Relaxed structures: Pnma BaCu2S2(001) on R-3c Al2O3(0001)

2 cells of BaCu2S2(001) on 4 of Al2O3(0001), with [010] along [10-10]; the film is strained by +3.4% and +2.7% in the plane and −1.8% along its normal. The learned potential PET-MAD placed the film on the substrate, for up to three pairs of terminations. DFT then relaxed up to 6 Å on each side of the interface, with the rest of the substrate held and the rest of the film rigid, and the same atoms of each slab alone.

The interface (64 Al, 20 Ba, 40 Cu, 96 O and 40 S atoms), relaxed in r2SCAN+rVV10:
260
Lattice="0 8.2256 0 -9.4981 0 0 0 0 56" pbc="T T F"
Al -4.748 2.742 7.457
Al 0.001 2.742 7.457
Al -7.123 6.855 7.457
Al -2.374 6.855 7.457
O -6.249 0.062 7.649
O -1.5 0.062 7.649
O -8.694 1.268 7.649
O -3.945 1.268 7.649
O -6.427 2.781 7.649
O -1.678 2.781 7.649
O -8.623 4.175 7.649
O -3.874 4.175 7.649
O -6.32 5.381 7.649
O -1.571 5.381 7.649
O -8.802 6.894 7.649
O -4.053 6.894 7.649
Al -7.123 1.37 8.532
Al -2.374 1.37 8.532
Al -4.749 5.483 8.532
Al 0 5.483 8.532
Al -4.749 0 8.795
Al 0 0 8.795
Al -7.123 4.112 8.795
Al -2.374 4.112 8.795
O -7.861 0.089 9.796
O -3.112 0.089 9.796
O -5.646 1.371 9.797
O -0.896 1.371 9.797
O -7.864 2.649 9.796
O -3.115 2.649 9.796
O -5.486 4.202 9.796
O -0.737 4.202 9.796
O -8.02 5.484 9.797
O -3.271 5.484 9.797
O -5.489 6.762 9.796
O -0.74 6.762 9.796
Al -4.749 2.741 10.671
Al 0 2.741 10.671
Al -7.123 6.854 10.671
Al -2.375 6.854 10.671
Al -7.124 1.371 11.127
Al -2.375 1.371 11.127
Al -4.749 5.484 11.127
Al 0 5.484 11.127
O -8.771 1.482 11.973
O -4.022 1.482 11.973
O -6.203 2.742 11.973
O -1.454 2.742 11.973
O -8.771 4.001 11.973
O -4.022 4.001 11.973
O -6.396 5.595 11.973
O -1.647 5.595 11.973
O -8.578 6.855 11.973
O -3.829 6.855 11.973
O -6.396 8.114 11.973
O -1.647 8.114 11.973
Al -4.749 0 12.811
Al 0 0 12.811
Al -7.124 4.113 12.811
Al -2.375 4.113 12.811
Al -4.749 2.742 13.294
Al 0 2.742 13.294
Al -7.124 6.855 13.294
Al -2.375 6.855 13.294
O -8.044 0 14.132
O -3.295 0 14.132
O -5.476 1.26 14.132
O -0.727 1.26 14.132
O -7.851 2.853 14.132
O -3.102 2.853 14.132
O -5.669 4.113 14.132
O -0.92 4.113 14.132
O -7.851 5.372 14.132
O -3.102 5.372 14.132
O -5.476 6.966 14.132
O -0.727 6.966 14.132
Al -7.124 1.371 14.97
Al -2.375 1.371 14.97
Al -4.749 5.484 14.97
Al 0 5.484 14.97
Al -4.749 0 15.453
Al 0 0 15.453
Al -7.124 4.113 15.453
Al -2.375 4.113 15.453
O -6.396 0.111 16.291
O -1.647 0.111 16.291
O -8.578 1.371 16.291
O -3.829 1.371 16.291
O -6.396 2.631 16.291
O -1.647 2.631 16.291
O -8.771 4.224 16.291
O -4.022 4.224 16.291
O -6.203 5.484 16.291
O -1.454 5.484 16.291
O -8.771 6.743 16.291
O -4.022 6.743 16.291
Al -4.749 2.742 17.129
Al 0 2.742 17.129
Al -7.124 6.855 17.129
Al -2.375 6.855 17.129
Al -7.124 1.371 17.611
Al -2.375 1.371 17.611
Al -4.749 5.484 17.611
Al 0 5.484 17.611
O -5.476 1.482 18.449
O -0.727 1.482 18.449
O -8.044 2.742 18.449
O -3.295 2.742 18.449
O -5.476 4.001 18.449
O -0.727 4.001 18.449
O -7.851 5.595 18.449
O -3.102 5.595 18.449
O -5.669 6.855 18.449
O -0.92 6.855 18.449
O -7.851 8.114 18.449
O -3.102 8.114 18.449
Al -2.333 4.115 19.295
Al -7.15 4.153 19.313
Al -9.494 8.221 19.291
Al -4.766 8.197 19.301
Al -4.75 2.739 19.635
Al -9.489 2.723 19.797
Al -7.131 6.863 19.793
Al -2.363 6.858 19.782
O -1.482 0.03 20.595
O -8.729 1.266 20.622
O -1.659 2.839 20.608
O -8.55 4.096 20.615
O -6.375 5.375 20.622
O -1.666 5.354 20.597
O -8.775 6.944 20.572
O -4.035 6.959 20.632
O -6.202 8.224 20.641
O -4.038 1.367 20.703
O -3.938 4.042 20.714
O -6.271 2.79 20.77
Al -9.471 5.481 21.61
Al -4.79 5.514 21.645
Al -7.17 1.342 21.748
Al -2.32 1.369 21.652
Al -9.475 0.003 21.868
Al -2.327 4.109 21.919
Al -4.783 8.178 21.914
Al -7.176 4.112 21.994
Al -4.772 2.738 22.13
O -0.676 6.803 22.642
O -0.761 4.199 22.74
O -3.169 0.049 22.761
O -7.921 0.053 22.771
O -5.572 1.321 22.816
O -0.85 1.31 22.756
O -7.909 2.7 22.849
O -3.135 2.704 22.775
O -5.529 4.189 22.798
O -7.986 5.47 22.758
O -3.216 5.471 22.761
O -5.478 6.808 22.899
Al -2.255 6.862 23.227
Al -0.087 2.737 23.406
Al -7.183 6.853 23.366
Ba -4.024 0.954 25.081
Ba -4.279 4.869 25.074
S -1.339 2.832 25.524
Cu -0.555 4.982 25.502
S -1.729 6.922 25.455
Cu -0.596 0.657 25.574
Cu -7.081 2.818 25.916
Cu -7.026 6.966 25.9
S -7.853 4.929 26.019
S -7.911 0.754 26.089
S -5.143 2.873 27.218
S -5.125 7.013 27.209
Cu -2.741 2.897 27.465
Cu -2.802 6.971 27.46
Cu -6.252 0.8 27.943
Cu -6.285 4.963 27.939
S -2.196 0.806 28.533
Ba -9.172 2.858 28.458
S -2.192 4.93 28.542
Ba -9.179 6.973 28.505
Ba -4.357 2.865 30.099
Ba -4.357 6.978 30.099
S -6.998 0.809 30.175
S -6.998 4.922 30.175
Cu -1.518 0.828 30.728
Cu -1.518 4.94 30.728
Cu -7.617 2.826 31.416
S -0.572 2.866 31.449
Cu -7.617 6.939 31.416
S -0.572 6.979 31.449
Cu -5.999 0.819 32.307
S -3.539 0.785 32.275
Cu -5.999 4.931 32.307
S -3.539 4.898 32.275
Cu -2.596 2.823 32.997
Cu -2.596 6.936 32.997
S -6.613 2.846 33.545
S -6.613 6.959 33.545
Ba -9.257 0.783 33.628
Ba -9.257 4.896 33.628
Ba -4.508 0.789 35.162
S -1.867 2.848 35.245
Ba -4.508 4.902 35.162
S -1.867 6.961 35.245
Cu -7.342 2.825 35.794
Cu -7.342 6.938 35.794
S -8.287 0.786 36.514
Cu -1.247 0.827 36.482
S -8.287 4.899 36.514
Cu -1.247 4.939 36.482
S -5.324 2.871 37.341
S -5.324 6.984 37.341
Cu -2.869 2.827 37.372
Cu -2.869 6.939 37.372
Cu -6.269 0.835 38.063
Cu -6.269 4.948 38.063
S -2.248 0.803 38.613
S -2.248 4.916 38.613
Ba -9.106 2.87 38.691
Ba -9.106 6.983 38.691
Ba -4.357 2.865 40.229
Ba -4.357 6.978 40.229
S -6.998 0.809 40.306
S -6.998 4.922 40.306
Cu -1.518 0.828 40.859
Cu -1.518 4.94 40.859
Cu -7.617 2.826 41.547
Cu -7.617 6.939 41.547
S -0.572 2.866 41.579
S -0.572 6.979 41.579
Cu -5.999 0.819 42.437
S -3.539 0.785 42.406
Cu -5.999 4.931 42.437
S -3.539 4.898 42.406
Cu -2.596 2.823 43.127
Cu -2.596 6.936 43.127
S -6.613 2.846 43.675
S -6.613 6.959 43.675
Ba -9.257 0.783 43.759
Ba -9.257 4.896 43.759
Ba -4.425 0.783 45.35
S -1.889 2.839 45.307
Ba -4.425 4.896 45.35
S -1.889 6.952 45.307
Cu -7.306 2.837 45.907
Cu -7.306 6.95 45.907
Cu -1.449 0.783 46.434
Cu -1.449 4.896 46.434
S -8.449 0.781 46.629
S -8.449 4.893 46.629
S -5.552 2.841 47.734
S -5.552 6.954 47.734
Cu -6.468 0.786 47.756
Cu -6.468 4.899 47.756
Cu -3.365 2.837 48.28
Cu -3.365 6.949 48.28
S -2.358 0.78 48.565
Ba -0.09 2.837 48.552
S -2.358 4.893 48.565
Ba -0.09 6.95 48.552

The strained slab of Pnma BaCu2S2(001) alone (20 Ba, 40 Cu and 40 S atoms), relaxed in r2SCAN+rVV10:
100
Lattice="0 8.2256 0 -9.4981 0 0 0 0 38.4" pbc="T T F"
Ba -3.951 0.802 7.592
S -1.672 2.86 7.572
Ba -3.951 4.915 7.593
S -1.672 6.973 7.573
Cu -0.696 0.804 7.839
Cu -0.696 4.916 7.839
S -7.995 0.815 8.377
Cu -7.1 2.873 8.395
S -7.995 4.927 8.377
Cu -7.101 6.986 8.395
S -5.109 2.856 9.488
S -5.11 6.97 9.488
Cu -2.632 2.857 9.68
Cu -2.634 6.971 9.68
Cu -6.29 0.802 10.202
Cu -6.292 4.914 10.202
S -2.211 0.801 10.815
Ba -9.167 2.863 10.763
S -2.211 4.914 10.815
Ba -9.168 6.976 10.762
S -6.972 0.799 12.447
Ba -4.332 2.855 12.37
S -6.972 4.912 12.447
Ba -4.332 6.968 12.37
Cu -1.493 0.817 12.999
Cu -1.493 4.93 12.999
Cu -7.592 2.816 13.688
S -0.547 2.855 13.72
Cu -7.592 6.928 13.688
S -0.547 6.968 13.72
S -3.513 0.775 14.547
S -3.513 4.887 14.547
Cu -5.974 0.808 14.578
Cu -5.974 4.921 14.578
Cu -2.571 2.813 15.268
Cu -2.571 6.926 15.268
S -6.588 2.836 15.816
S -6.588 6.949 15.816
Ba -9.231 0.773 15.9
Ba -9.231 4.886 15.9
Ba -4.482 0.779 17.433
Ba -4.482 4.891 17.433
S -1.841 2.837 17.516
S -1.841 6.95 17.516
Cu -7.316 2.814 18.066
Cu -7.316 6.927 18.066
S -8.262 0.775 18.785
Cu -1.222 0.816 18.753
S -8.262 4.888 18.785
Cu -1.222 4.929 18.753
Cu -2.844 2.816 19.643
S -5.298 2.86 19.612
Cu -2.844 6.929 19.643
S -5.298 6.973 19.612
Cu -6.244 0.824 20.334
Cu -6.244 4.937 20.334
S -2.223 0.793 20.884
S -2.223 4.905 20.884
Ba -9.081 2.86 20.962
Ba -9.081 6.973 20.962
Ba -4.332 2.855 22.501
Ba -4.332 6.968 22.501
S -6.972 0.799 22.577
S -6.972 4.912 22.577
Cu -1.493 0.817 23.13
Cu -1.493 4.93 23.13
Cu -7.592 2.816 23.818
Cu -7.592 6.928 23.818
S -0.547 2.855 23.851
S -0.547 6.968 23.851
Cu -5.974 0.808 24.708
S -3.513 0.775 24.677
Cu -5.974 4.921 24.708
S -3.513 4.887 24.677
Cu -2.571 2.813 25.399
Cu -2.571 6.926 25.399
S -6.588 2.836 25.947
S -6.588 6.949 25.947
Ba -9.231 0.773 26.03
Ba -9.231 4.886 26.03
Ba -4.4 0.772 27.621
S -1.863 2.829 27.579
Ba -4.4 4.885 27.621
S -1.863 6.942 27.579
Cu -7.28 2.826 28.178
Cu -7.28 6.939 28.178
Cu -1.424 0.772 28.706
Cu -1.424 4.885 28.706
S -8.424 0.77 28.9
S -8.424 4.883 28.9
Cu -6.443 0.776 30.027
S -5.527 2.83 30.005
Cu -6.443 4.888 30.027
S -5.527 6.943 30.005
Cu -3.339 2.826 30.551
Cu -3.339 6.939 30.551
S -2.333 0.769 30.836
Ba -0.065 2.827 30.823
S -2.333 4.882 30.836
Ba -0.065 6.94 30.823

The interface (64 Al, 20 Ba, 40 Cu, 96 O and 40 S atoms), relaxed in r2SCAN+rVV10:
260
Lattice="0 8.2256 0 -9.4981 0 0 0 0 56" pbc="T T F"
Al -4.748 2.742 6.927
Al 0.001 2.742 6.927
Al -7.123 6.855 6.927
Al -2.374 6.855 6.927
O -6.249 0.062 7.12
O -1.5 0.062 7.12
O -8.694 1.268 7.12
O -3.945 1.268 7.12
O -6.427 2.781 7.119
O -1.678 2.781 7.119
O -8.623 4.175 7.12
O -3.874 4.175 7.12
O -6.32 5.381 7.12
O -1.571 5.381 7.12
O -8.802 6.894 7.119
O -4.053 6.894 7.119
Al -7.123 1.37 8.002
Al -2.374 1.37 8.002
Al -4.749 5.483 8.002
Al 0 5.483 8.002
Al -4.749 0 8.266
Al 0 0 8.266
Al -7.123 4.112 8.266
Al -2.374 4.112 8.266
O -7.861 0.089 9.267
O -3.112 0.089 9.267
O -5.646 1.371 9.268
O -0.896 1.371 9.268
O -7.864 2.649 9.266
O -3.115 2.649 9.266
O -5.486 4.202 9.267
O -0.737 4.202 9.267
O -8.02 5.484 9.268
O -3.271 5.484 9.268
O -5.489 6.762 9.266
O -0.74 6.762 9.266
Al -4.749 2.741 10.141
Al 0 2.741 10.141
Al -7.123 6.854 10.141
Al -2.375 6.854 10.141
Al -7.124 1.371 10.598
Al -2.375 1.371 10.598
Al -4.749 5.484 10.598
Al 0 5.484 10.598
O -8.771 1.482 11.444
O -4.022 1.482 11.444
O -6.203 2.742 11.444
O -1.454 2.742 11.444
O -8.771 4.001 11.444
O -4.022 4.001 11.444
O -6.396 5.595 11.444
O -1.647 5.595 11.444
O -8.578 6.855 11.444
O -3.829 6.855 11.444
O -6.396 8.114 11.444
O -1.647 8.114 11.444
Al -4.749 0 12.282
Al 0 0 12.282
Al -7.124 4.113 12.282
Al -2.375 4.113 12.282
Al -4.749 2.742 12.764
Al 0 2.742 12.764
Al -7.124 6.855 12.764
Al -2.375 6.855 12.764
O -8.044 0 13.602
O -3.295 0 13.602
O -5.476 1.26 13.602
O -0.727 1.26 13.602
O -7.851 2.853 13.602
O -3.102 2.853 13.602
O -5.669 4.113 13.602
O -0.92 4.113 13.602
O -7.851 5.372 13.602
O -3.102 5.372 13.602
O -5.476 6.966 13.602
O -0.727 6.966 13.602
Al -7.124 1.371 14.44
Al -2.375 1.371 14.44
Al -4.749 5.484 14.44
Al 0 5.484 14.44
Al -4.749 0 14.923
Al 0 0 14.923
Al -7.124 4.113 14.923
Al -2.375 4.113 14.923
O -6.396 0.111 15.761
O -1.647 0.111 15.761
O -8.578 1.371 15.761
O -3.829 1.371 15.761
O -6.396 2.631 15.761
O -1.647 2.631 15.761
O -8.771 4.224 15.761
O -4.022 4.224 15.761
O -6.203 5.484 15.761
O -1.454 5.484 15.761
O -8.771 6.743 15.761
O -4.022 6.743 15.761
Al -4.749 2.742 16.599
Al 0 2.742 16.599
Al -7.124 6.855 16.599
Al -2.375 6.855 16.599
Al -7.124 1.371 17.082
Al -2.375 1.371 17.082
Al -4.749 5.484 17.082
Al 0 5.484 17.082
O -5.476 1.482 17.92
O -0.727 1.482 17.92
O -8.044 2.742 17.92
O -3.295 2.742 17.92
O -5.476 4.001 17.92
O -0.727 4.001 17.92
O -7.851 5.595 17.92
O -3.102 5.595 17.92
O -5.669 6.855 17.92
O -0.92 6.855 17.92
O -7.851 8.114 17.92
O -3.102 8.114 17.92
Al -9.455 0.004 18.762
Al -4.775 0.04 18.792
Al -7.122 4.109 18.766
Al -2.391 4.082 18.764
Al -2.379 6.852 19.099
Al -9.486 2.745 19.248
Al -4.755 2.752 19.266
Al -7.114 6.837 19.27
O -8.795 1.244 20.064
O -4.013 1.259 20.097
O -6.391 2.829 20.064
O -1.656 2.849 20.081
O -8.601 4.137 20.058
O -3.833 4.12 20.104
O -6.351 5.377 20.1
O -8.789 6.951 20.073
O -6.176 8.216 20.103
O -1.663 5.483 20.167
O -3.899 6.904 20.241
O -1.57 8.155 20.184
Al -7.094 1.379 21.105
Al -2.417 1.409 21.102
Al -9.446 5.472 21.103
Al -4.797 5.45 21.228
Al -9.463 0.006 21.381
Al -7.092 4.105 21.352
Al -2.405 4.064 21.364
Al -4.808 0.017 21.486
Al -2.404 6.853 21.581
O -7.808 2.692 22.13
O -7.893 0.098 22.183
O -0.851 1.353 22.237
O -0.799 4.162 22.223
O -7.986 5.413 22.2
O -0.768 6.817 22.243
O -3.158 0.07 22.27
O -5.6 1.364 22.321
O -3.086 2.684 22.291
O -5.548 4.171 22.294
O -3.198 5.433 22.277
O -5.546 6.816 22.331
Al -9.391 2.746 22.715
Al -7.244 6.851 22.799
Al -4.737 2.763 22.911
Ba -1.995 0.778 24.528
Ba -1.619 5.185 24.494
S -8.979 2.838 24.922
S -8.369 6.923 24.884
S -4.314 2.845 25.18
Ba -6.617 0.865 25.968
Ba -6.557 4.834 26.042
S -4.036 6.968 26.234
Cu -0.39 2.849 26.941
Cu -9.267 6.987 27.016
S -0.957 0.741 27.619
S -0.936 4.954 27.63
Cu -3.232 0.271 27.739
Cu -3.208 5.425 27.704
S -7.326 2.835 28.395
Cu -5.072 6.952 28.401
S -7.382 6.953 28.48
Cu -5.004 2.834 28.758
Cu -8.335 0.823 29.069
Cu -8.337 4.853 29.078
S -4.309 0.816 29.702
S -4.301 4.862 29.679
Ba -1.734 2.844 29.801
Ba -1.541 6.957 29.901
Ba -6.443 2.835 31.348
Ba -6.443 6.948 31.348
S -9.084 0.779 31.425
S -9.084 4.892 31.425
Cu -3.604 0.797 31.977
Cu -3.604 4.91 31.977
S -2.658 2.836 32.698
Cu -0.205 2.796 32.666
S -2.658 6.948 32.698
Cu -0.205 6.909 32.666
S -5.625 0.755 33.525
S -5.625 4.868 33.525
Cu -8.085 0.788 33.556
Cu -8.085 4.901 33.556
Cu -4.682 2.793 34.246
Cu -4.682 6.906 34.246
S -8.699 2.816 34.794
S -8.699 6.929 34.794
Ba -1.844 0.753 34.878
Ba -1.844 4.866 34.878
Ba -6.593 0.759 36.411
Ba -6.593 4.872 36.411
S -3.952 2.818 36.494
S -3.952 6.931 36.494
Cu -9.427 2.795 37.044
Cu -9.427 6.907 37.044
Cu -3.333 0.796 37.731
Cu -3.333 4.909 37.731
S -0.875 0.756 37.763
S -0.875 4.869 37.763
S -7.409 2.841 38.59
Cu -4.955 2.796 38.621
Cu -4.955 6.909 38.621
S -7.409 6.953 38.59
Cu -8.355 0.805 39.312
Cu -8.355 4.918 39.312
S -4.334 0.773 39.862
Ba -1.694 2.84 39.94
S -4.334 4.886 39.862
Ba -1.694 6.953 39.94
Ba -6.443 2.835 41.479
Ba -6.443 6.948 41.479
S -9.084 0.779 41.555
S -9.084 4.892 41.555
Cu -3.604 0.797 42.108
Cu -3.604 4.91 42.108
S -2.658 2.836 42.829
Cu -0.205 2.796 42.796
S -2.658 6.948 42.829
Cu -0.205 6.909 42.796
Cu -8.085 0.788 43.687
S -5.625 0.755 43.655
Cu -8.085 4.901 43.687
S -5.625 4.868 43.655
Cu -4.682 2.793 44.377
Cu -4.682 6.906 44.377
S -8.699 2.838 44.858
S -8.699 6.951 44.858
Ba -1.693 0.772 45.018
Ba -1.693 4.885 45.018
Ba -6.845 0.77 46.462
Ba -6.845 4.883 46.462
S -4.021 2.816 46.684
S -4.021 6.928 46.684
Cu -3.447 0.758 47.581
Cu -3.447 4.871 47.581
S -1.175 0.77 48.128
S -1.175 4.882 48.128
Cu -0.319 2.826 48.172
Cu -0.319 6.938 48.172
Cu -5.384 2.824 48.359
Cu -5.384 6.937 48.359
Cu -8.511 0.772 49.053
S -7.413 2.828 49.105
Cu -8.511 4.884 49.053
S -7.413 6.941 49.105

The strained slab of Pnma BaCu2S2(001) alone (20 Ba, 40 Cu and 40 S atoms), relaxed in r2SCAN+rVV10:
100
Lattice="0 8.2256 0 -9.4981 0 0 0 0 38.4" pbc="T T F"
S -8.762 2.837 7.064
S -8.762 6.95 7.064
Ba -1.51 0.781 7.169
Ba -1.509 4.894 7.168
Ba -6.665 0.78 8.375
Ba -6.665 4.892 8.375
S -3.905 2.838 8.512
S -3.905 6.951 8.513
Cu -9.299 2.838 9.292
Cu -9.298 6.95 9.292
Cu -3.448 0.774 9.784
Cu -3.444 4.887 9.784
S -0.874 0.781 9.982
S -0.874 4.894 9.981
Cu -4.883 2.829 10.649
Cu -4.884 6.941 10.648
S -7.317 2.837 10.664
S -7.317 6.95 10.664
Cu -8.354 0.782 11.38
Cu -8.354 4.894 11.38
S -4.343 0.78 11.962
S -4.343 4.893 11.961
Ba -1.751 2.838 12.06
Ba -1.751 6.951 12.06
S -9.07 0.779 13.648
Ba -6.429 2.835 13.571
S -9.07 4.892 13.648
Ba -6.429 6.948 13.571
Cu -3.591 0.797 14.2
Cu -3.591 4.91 14.2
S -2.645 2.836 14.921
Cu -0.192 2.796 14.888
S -2.645 6.949 14.921
Cu -0.192 6.909 14.888
S -5.611 0.755 15.747
S -5.611 4.868 15.747
Cu -8.071 0.788 15.779
Cu -8.071 4.901 15.779
Cu -4.668 2.793 16.469
Cu -4.668 6.906 16.469
S -8.685 2.816 17.017
S -8.685 6.929 17.017
Ba -1.831 0.753 17.1
Ba -1.831 4.866 17.1
Ba -6.58 0.759 18.634
Ba -6.58 4.872 18.634
S -3.939 2.818 18.717
S -3.939 6.931 18.717
Cu -9.414 2.795 19.266
Cu -9.414 6.908 19.266
Cu -3.319 0.797 19.954
S -0.861 0.756 19.986
Cu -3.319 4.91 19.954
S -0.861 4.869 19.986
S -7.396 2.841 20.813
Cu -4.942 2.797 20.844
Cu -4.942 6.909 20.844
S -7.396 6.953 20.813
Cu -8.341 0.805 21.535
Cu -8.341 4.918 21.535
S -4.32 0.773 22.085
S -4.32 4.886 22.085
Ba -1.68 2.84 22.163
Ba -1.68 6.953 22.163
Ba -6.429 2.835 23.701
Ba -6.429 6.948 23.701
S -9.07 0.779 23.778
S -9.07 4.892 23.778
Cu -3.591 0.797 24.331
Cu -3.591 4.91 24.331
Cu -0.192 2.796 25.019
Cu -0.192 6.909 25.019
S -2.645 2.836 25.052
S -2.645 6.949 25.052
Cu -8.071 0.788 25.909
S -5.611 0.755 25.878
Cu -8.071 4.901 25.909
S -5.611 4.868 25.878
Cu -4.668 2.793 26.6
Cu -4.668 6.906 26.6
S -8.685 2.838 27.081
S -8.685 6.951 27.081
Ba -1.679 0.772 27.241
Ba -1.679 4.885 27.241
Ba -6.832 0.77 28.684
Ba -6.832 4.883 28.684
S -4.008 2.816 28.907
S -4.008 6.929 28.907
Cu -3.433 0.758 29.803
Cu -3.433 4.871 29.803
S -1.162 0.77 30.351
Cu -0.305 2.826 30.395
S -1.162 4.883 30.351
Cu -0.305 6.939 30.395
Cu -5.37 2.824 30.581
Cu -5.37 6.937 30.581
Cu -8.497 0.772 31.276
S -7.399 2.828 31.328
Cu -8.497 4.885 31.276
S -7.399 6.941 31.328
